Relaxed structures: FeCu2Al4

Films of FeCu2Al4 with (0001) faces were cut to different thicknesses. Each has the bulk's composition, and bare surfaces. Indices refer to the conventional cell of the ordered crystal (R-3m). The in-plane lattice was held at the bulk's, and all atoms relaxed.

FeCu2Al4 (R-3m), relaxed in PBEsol (VASP):
{"group": "R-3m", "cell": {"a": 4.082, "c": 19.711}, "sites": [["Al", "6c", 0, 0, 0.127], ["Al", "6c", 0, 0, 0.3746], ["Cu", "6c", 0, 0, 0.2514], ["Fe", "3a", 0, 0, 0]]}

The (0001) surface of FeCu2Al4 (R-3m), 6.6 Å film, spin-polarized, relaxed in PBEsol (VASP):
7
Lattice="4.0816 0 0 -2.0408 3.5348 0 0 0 18.0208" pbc="T T F"
Al 2.041 1.178 6.55
Cu 0 0 7.338
Al 0 2.357 8.181
Fe 2.041 1.178 9.01
Al 0 0 9.84
Cu 0 2.357 10.683
Al 2.041 1.178 11.471

The (0001) surface of FeCu2Al4 (R-3m), 6.6 Å film, spin-polarized, relaxed in r2SCAN (VASP):
7
Lattice="4.0795 0 0 -2.0397 3.5329 0 0 0 18.0208" pbc="T T F"
Al 2.04 1.178 6.541
Cu 0 0 7.323
Al 0 2.355 8.162
Fe 2.04 1.178 9.01
Al 0 0 9.859
Cu 0 2.355 10.698
Al 2.04 1.178 11.479

The (0001) surface of FeCu2Al4 (R-3m), 13.2 Å film, spin-polarized, relaxed in PBEsol (VASP):
14
Lattice="4.0816 0 0 -2.0408 3.5348 0 0 0 24.6033" pbc="T T F"
Al 2.041 1.178 6.574
Cu 0 0 7.337
Al 0 2.357 8.155
Fe 2.041 1.178 9.053
Al 0 0 9.801
Cu 0 2.357 10.617
Al 2.041 1.178 11.522
Al 0 2.357 13.081
Cu 2.041 1.178 13.986
Al 0 0 14.802
Fe 0 2.357 15.551
Al 2.041 1.178 16.449
Cu 0 0 17.266
Al 0 2.357 18.029

The (0001) surface of FeCu2Al4 (R-3m), 19.7 Å film, spin-polarized, relaxed in PBEsol (VASP):
21
Lattice="4.0816 0 0 -2.0408 3.5348 0 0 0 31.1857" pbc="T T F"
Al 2.041 1.178 6.567
Cu 0 0 7.328
Al 0 2.357 8.144
Fe 2.041 1.178 9.063
Al 0 0 9.794
Cu 0 2.357 10.617
Al 2.041 1.178 11.521
Al 0 2.357 13.079
Cu 2.041 1.178 13.976
Al 0 0 14.776
Fe 0 2.357 15.593
Al 2.041 1.178 16.41
Cu 0 0 17.21
Al 0 2.357 18.107
Al 0 0 19.665
Cu 0 2.357 20.569
Al 2.041 1.178 21.392
Fe 0 0 22.123
Al 0 2.357 23.042
Cu 2.041 1.178 23.857
Al 0 0 24.619

The (0001) surface of FeCu2Al4 (R-3m), 19.7 Å film, spin-polarized, relaxed in r2SCAN (VASP) (doubtful):
21
Lattice="4.0795 0 0 -2.0397 3.5329 0 0 0 31.1857" pbc="T T F"
Al 2.04 1.178 6.508
Cu 0 0 7.255
Al 0 2.355 8.069
Fe 2.04 1.178 9.027
Al 0 0 9.757
Cu 0 2.355 10.594
Al 2.04 1.178 11.497
Al 0 2.355 13.065
Cu 2.04 1.178 13.951
Al 0 0 14.766
Fe 0 2.355 15.593
Al 2.04 1.178 16.42
Cu 0 0 17.235
Al 0 2.355 18.121
Al 0 0 19.689
Cu 0 2.355 20.592
Al 2.04 1.178 21.429
Fe 0 0 22.159
Al 0 2.355 23.117
Cu 2.04 1.178 23.931
Al 0 0 24.678
